Relaxed structures: P42/mnm TaO2(110) on P-3m1 Pd3P2S8(0001)

4 cells of TaO2(110) on 2 of Pd3P2S8(0001), with [1-10] along [11-20]; the film is strained by +4.2% and −1.9% in the plane and −1.9% along its normal. The learned potential PET-MAD placed the film on the substrate, for up to three pairs of terminations. DFT then relaxed up to 6 Å on each side of the interface, with the rest of the substrate held and the rest of the film rigid, and the same atoms of each slab alone.

The interface (64 O, 12 P, 18 Pd, 48 S and 32 Ta atoms), relaxed in r2SCAN+rVV10:
174
Lattice="6.8632 0 0 0 11.8874 0 0 0 50.4" pbc="T T F"
S 3.428 1.979 7.226
S 6.86 7.923 7.226
P 3.432 1.985 9.123
P 0 7.929 9.123
S 1.843 1.07 10.191
S 5.018 1.069 10.193
S 3.434 3.817 10.191
S 1.586 7.013 10.193
S 5.274 7.013 10.191
S 0.002 9.76 10.191
Pd 3.429 0 11.547
Pd 1.711 2.977 11.545
Pd 5.149 2.975 11.549
Pd 6.86 5.944 11.547
Pd 1.717 8.919 11.549
Pd 5.143 8.921 11.545
S 0.001 2.13 12.898
S 1.585 4.881 12.898
S 5.276 4.881 12.902
S 3.433 8.074 12.898
S 1.844 10.824 12.902
S 5.016 10.825 12.898
P 0 3.962 13.961
P 3.432 9.906 13.961
S 3.432 1.981 14.485
S 0 7.925 14.485
S 0 3.962 15.867
S 3.432 9.906 15.867
P 3.432 1.981 16.391
P 0 7.925 16.391
S 1.845 1.065 17.445
S 5.018 1.065 17.445
S 3.432 3.813 17.445
S 1.586 7.009 17.445
S 5.277 7.009 17.445
S 0 9.756 17.445
Pd 3.432 0 18.806
Pd 1.716 2.972 18.806
Pd 5.147 2.972 18.806
Pd 0 5.944 18.806
Pd 1.716 8.915 18.806
Pd 5.147 8.915 18.806
S 0 2.131 20.168
S 1.586 4.878 20.168
S 5.277 4.878 20.168
S 3.432 8.075 20.168
S 1.845 10.822 20.168
S 5.018 10.822 20.168
P 0 3.962 21.222
P 3.432 9.906 21.222
S 3.432 1.981 21.745
S 0 7.925 21.745
S 0 3.962 23.128
S 3.432 9.906 23.128
P 3.432 1.981 23.651
P 0 7.925 23.651
S 5.029 1.05 24.651
S 1.835 1.116 24.709
S 3.479 3.844 24.66
S 5.284 6.981 24.74
S 6.858 9.756 24.703
S 1.551 6.998 24.81
Pd 3.439 0.05 26.038
Pd 5.169 2.951 26.003
Pd 1.742 3.051 26.057
Pd 1.697 8.949 26.113
Pd 5.14 8.923 26.065
Pd 6.819 5.929 26.167
S 0.081 2.104 27.275
S 5.073 10.859 27.33
S 1.844 10.885 27.42
S 5.209 4.782 27.476
S 3.419 8.187 27.513
S 1.492 4.827 27.606
P 3.487 10.087 28.507
P 6.725 3.773 28.576
S 5.413 1.324 29.519
S 6.111 7.684 29.515
O 2.453 0.342 30.377
O 2.553 3.004 30.352
O 2.553 6.277 30.38
O 2.219 8.881 30.408
Ta 5.951 3.038 31.19
Ta 2.637 10.568 31.18
Ta 2.538 4.611 31.257
O 4.624 4.698 31.296
O 0.498 4.752 31.372
O 0.425 10.616 31.375
O 4.658 10.557 31.422
Ta 5.989 6.263 31.463
Ta 6.027 8.96 31.546
Ta 5.969 0.317 31.557
O 0.569 1.746 31.768
Ta 2.519 7.581 31.849
Ta 2.547 1.645 31.927
O 4.456 1.792 32.04
O 4.471 7.72 31.979
O 0.57 7.643 32.199
O 2.456 3.425 32.899
O 2.588 5.879 32.913
O 2.579 9.352 32.875
O 2.549 11.778 32.864
O 6.009 3.261 33.316
O 5.858 6.165 33.52
O 5.925 0.18 33.581
O 5.922 9.149 33.689
Ta 2.497 0.332 34.806
Ta 5.921 1.925 34.823
Ta 2.496 3.023 34.815
Ta 2.504 6.217 34.824
Ta 2.501 9.046 34.793
Ta 5.932 4.582 34.861
Ta 5.933 7.542 34.931
O 0.96 1.609 35.039
O 1.089 4.721 34.956
O 3.91 4.69 34.967
O 1.085 10.567 34.962
O 3.919 10.574 34.989
Ta 5.924 10.673 34.993
O 4.026 1.604 35.06
O 1.028 7.673 35.142
O 3.972 7.675 35.149
O 5.934 0.218 36.337
O 5.934 3.189 36.337
O 5.934 6.161 36.337
O 5.934 9.133 36.337
O 2.505 0.218 36.921
O 2.505 3.19 36.921
O 2.505 6.162 36.921
O 2.505 9.133 36.921
Ta 2.503 1.702 38.292
Ta 2.503 4.674 38.292
Ta 2.503 7.646 38.292
Ta 2.503 10.618 38.292
Ta 5.934 0.218 38.38
O 0.502 1.703 38.399
O 4.5 1.704 38.417
Ta 5.934 3.19 38.38
O 0.502 4.675 38.399
O 4.5 4.676 38.417
Ta 5.934 6.162 38.38
O 0.502 7.647 38.399
O 4.5 7.647 38.417
Ta 5.934 9.133 38.38
O 0.502 10.619 38.399
O 4.5 10.619 38.417
O 2.488 0.22 39.752
O 2.488 3.192 39.752
O 2.488 6.163 39.752
O 2.488 9.135 39.752
O 5.954 0.214 40.469
O 5.954 3.186 40.469
O 5.954 6.157 40.469
O 5.954 9.129 40.469
Ta 2.528 0.206 41.61
Ta 2.528 3.178 41.61
Ta 2.528 6.15 41.61
Ta 2.528 9.122 41.61
Ta 5.97 1.701 41.939
Ta 5.97 4.673 41.939
Ta 5.97 7.645 41.939
Ta 5.97 10.617 41.939
O 3.888 1.694 42.046
O 3.888 4.666 42.046
O 3.888 7.638 42.046
O 3.888 10.61 42.046
O 1.176 1.695 42.062
O 1.176 4.667 42.062
O 1.176 7.639 42.062
O 1.176 10.611 42.062
O 5.953 0.213 43.133
O 5.953 3.185 43.133
O 5.953 6.157 43.133
O 5.953 9.129 43.133

The strained slab of P42/mnm TaO2(110) alone (64 O and 32 Ta atoms), relaxed in r2SCAN+rVV10:
96
Lattice="6.8632 0 0 0 11.8874 0 0 0 26.88" pbc="T T F"
O 2.534 0.133 6.981
O 2.534 2.957 6.971
O 2.534 6.076 6.981
O 2.533 8.901 6.971
O 0.523 4.473 7.84
O 4.545 4.473 7.837
O 0.522 10.417 7.839
O 4.545 10.417 7.837
Ta 2.535 4.525 8.069
Ta 2.534 10.468 8.069
Ta 2.533 1.562 8.235
Ta 2.533 7.506 8.235
O 0.485 1.56 8.31
O 4.582 1.56 8.31
O 0.485 7.503 8.31
O 4.582 7.504 8.31
Ta 5.965 3.168 8.584
Ta 5.965 5.786 8.586
Ta 5.965 9.112 8.584
Ta 5.965 11.729 8.586
O 2.534 3.122 9.589
O 2.533 5.916 9.604
O 2.533 9.065 9.589
O 2.533 11.859 9.604
O 5.966 0.507 10.392
O 5.966 6.451 10.392
O 5.966 2.907 10.455
O 5.966 8.851 10.455
Ta 5.965 4.718 11.323
Ta 5.965 10.662 11.323
O 1.009 4.451 11.59
O 4.058 4.451 11.588
O 1.009 10.395 11.59
O 4.058 10.395 11.588
Ta 2.534 3.17 11.706
Ta 2.533 5.894 11.686
Ta 2.534 9.114 11.706
Ta 2.533 11.837 11.686
O 1.154 1.544 11.768
O 3.912 1.544 11.765
O 1.154 7.488 11.768
O 3.912 7.488 11.765
Ta 5.965 1.631 11.974
Ta 5.965 7.575 11.974
O 5.963 0.125 13.137
O 5.963 3.097 13.137
O 5.963 6.069 13.137
O 5.963 9.041 13.137
O 2.535 0.126 13.722
O 2.535 3.097 13.722
O 2.535 6.069 13.722
O 2.535 9.041 13.722
Ta 2.533 1.61 15.093
Ta 2.533 4.582 15.093
Ta 2.533 7.553 15.093
Ta 2.533 10.525 15.093
Ta 5.964 0.126 15.18
O 0.532 1.611 15.2
O 4.53 1.611 15.218
Ta 5.964 3.097 15.18
O 0.532 4.583 15.2
O 4.53 4.583 15.218
Ta 5.964 6.069 15.18
O 0.532 7.555 15.2
O 4.53 7.555 15.218
Ta 5.964 9.041 15.18
O 0.532 10.527 15.2
O 4.53 10.527 15.218
O 2.518 0.128 16.552
O 2.518 3.099 16.552
O 2.518 6.071 16.552
O 2.518 9.043 16.552
O 5.984 0.121 17.27
O 5.984 3.093 17.27
O 5.984 6.065 17.27
O 5.984 9.037 17.27
Ta 2.558 0.114 18.411
Ta 2.558 3.086 18.411
Ta 2.558 6.058 18.411
Ta 2.558 9.029 18.411
Ta 6 1.609 18.74
Ta 6 4.58 18.74
Ta 6 7.552 18.74
Ta 6 10.524 18.74
O 3.918 1.602 18.847
O 3.918 4.574 18.847
O 3.918 7.546 18.847
O 3.918 10.517 18.847
O 1.206 1.603 18.863
O 1.206 4.574 18.863
O 1.206 7.546 18.863
O 1.206 10.518 18.863
O 5.983 0.121 19.934
O 5.983 3.093 19.934
O 5.983 6.065 19.934
O 5.983 9.037 19.934
